Relaxed crystal structures

La10Sb3Te3 (P-62m), relaxed in r2SCAN+rVV10:
{"group": "P-62m", "cell": {"a": 9.535, "c": 6.56}, "sites": [["La", "3f", 0.257, 0, 0], ["La", "3g", 0.7426, 0, 0.5], ["La", "4h", "1/3", "2/3", 0.2478], ["Sb", "3f", 0.6167, 0, 0], ["Te", "3g", 0.3827, 0, 0.5]]}

Bi3SbTe2 (C2/c), relaxed in r2SCAN+rVV10:
{"group": "C2/c", "cell": {"a": 7.923, "b": 12.921, "c": 8.004, "beta": 107.28}, "sites": [["Bi", "4c", 0.25, 0.25, 0], ["Bi", "8f", 0.2367, 0.0788, 0.4951], ["Sb", "4e", 0, 0.916, 0.25], ["Te", "4e", 0, 0.2476, 0.25], ["Te", "4e", 0, 0.5838, 0.25]]}

Bi3SbTe2 (P3m1), relaxed in r2SCAN+rVV10:
{"group": "P3m1", "cell": {"a": 4.431, "c": 36.219}, "sites": [["Te", "1a", 0, 0, 0], ["Bi", "1b", "1/3", "2/3", 0.0469], ["Te", "1c", "2/3", "1/3", 0.1027], ["Bi", "1a", 0, 0, 0.1579], ["Te", "1b", "1/3", "2/3", 0.205], ["Bi", "1c", "2/3", "1/3", 0.2769], ["Sb", "1a", 0, 0, 0.32], ["Sb", "1b", "1/3", "2/3", 0.3821], ["Bi", "1c", "2/3", "1/3", 0.4251], ["Te", "1a", 0, 0, 0.497], ["Bi", "1b", "1/3", "2/3", 0.5439], ["Te", "1c", "2/3", "1/3", 0.5996], ["Bi", "1a", 0, 0, 0.6548], ["Te", "1b", "1/3", "2/3", 0.7019], ["Bi", "1c", "2/3", "1/3", 0.7734], ["Sb", "1a", 0, 0, 0.8165], ["Bi", "1b", "1/3", "2/3", 0.883], ["Bi", "1c", "2/3", "1/3", 0.9285]]}

InSbTe4 (C2/m), relaxed in r2SCAN+rVV10:
{"group": "C2/m", "cell": {"a": 13.1, "b": 4.291, "c": 7.417, "beta": 116.43}, "sites": [["In", "2a", 0, 0, 0], ["Sb", "2d", 0, 0.5, 0.5], ["Te", "4i", 0.1544, 0, 0.469], ["Te", "4i", 0.3588, 0, 0.0427]]}

OsSbTe (P21/c), relaxed in r2SCAN+rVV10:
{"group": "P2_1/c", "cell": {"a": 6.638, "b": 6.545, "c": 6.71, "beta": 113.72}, "sites": [["Os", "4e", 0.2236, 0.0009, 0.2045], ["Sb", "4e", 0.3596, 0.1393, 0.6152], ["Te", "4e", 0.1536, 0.6346, 0.3172]]}

RuSbTe (P21/c), relaxed in r2SCAN+rVV10:
{"group": "P2_1/c", "cell": {"a": 6.623, "b": 6.544, "c": 6.687, "beta": 114.07}, "sites": [["Ru", "4e", 0.2232, 0.0003, 0.2058], ["Sb", "4e", 0.359, 0.14, 0.6178], ["Te", "4e", 0.1539, 0.635, 0.3193]]}

OsSbTe (P21/c), relaxed in r2SCANh:
{"group": "P2_1/c", "cell": {"a": 6.632, "b": 6.54, "c": 6.704, "beta": 113.59}, "sites": [["Os", "4e", 0.2234, 0.0008, 0.2047], ["Sb", "4e", 0.3595, 0.1385, 0.6155], ["Te", "4e", 0.1535, 0.6342, 0.3175]]}

AgSbTe (C2/m), relaxed in r2SCAN+rVV10:
{"group": "C2/m", "cell": {"a": 7.79, "b": 4.579, "c": 9.373, "beta": 89.98}, "sites": [["Ag", "4i", 0.1852, 0, 0.0618], ["Sb", "4i", 0.1776, 0, 0.5801], ["Te", "4i", 0.4301, 0, 0.8048]]}

Ge4Sb2Te7 (R-3m), relaxed in r2SCAN+rVV10:
{"group": "R-3m", "cell": {"a": 4.23, "c": 72.338}, "sites": [["Ge", "6c", 0, 0, 0.0708], ["Ge", "6c", 0, 0, 0.3098], ["Sb", "6c", 0, 0, 0.4553], ["Te", "3a", 0, 0, 0], ["Te", "6c", 0, 0, 0.1456], ["Te", "6c", 0, 0, 0.2394], ["Te", "6c", 0, 0, 0.3804]]}
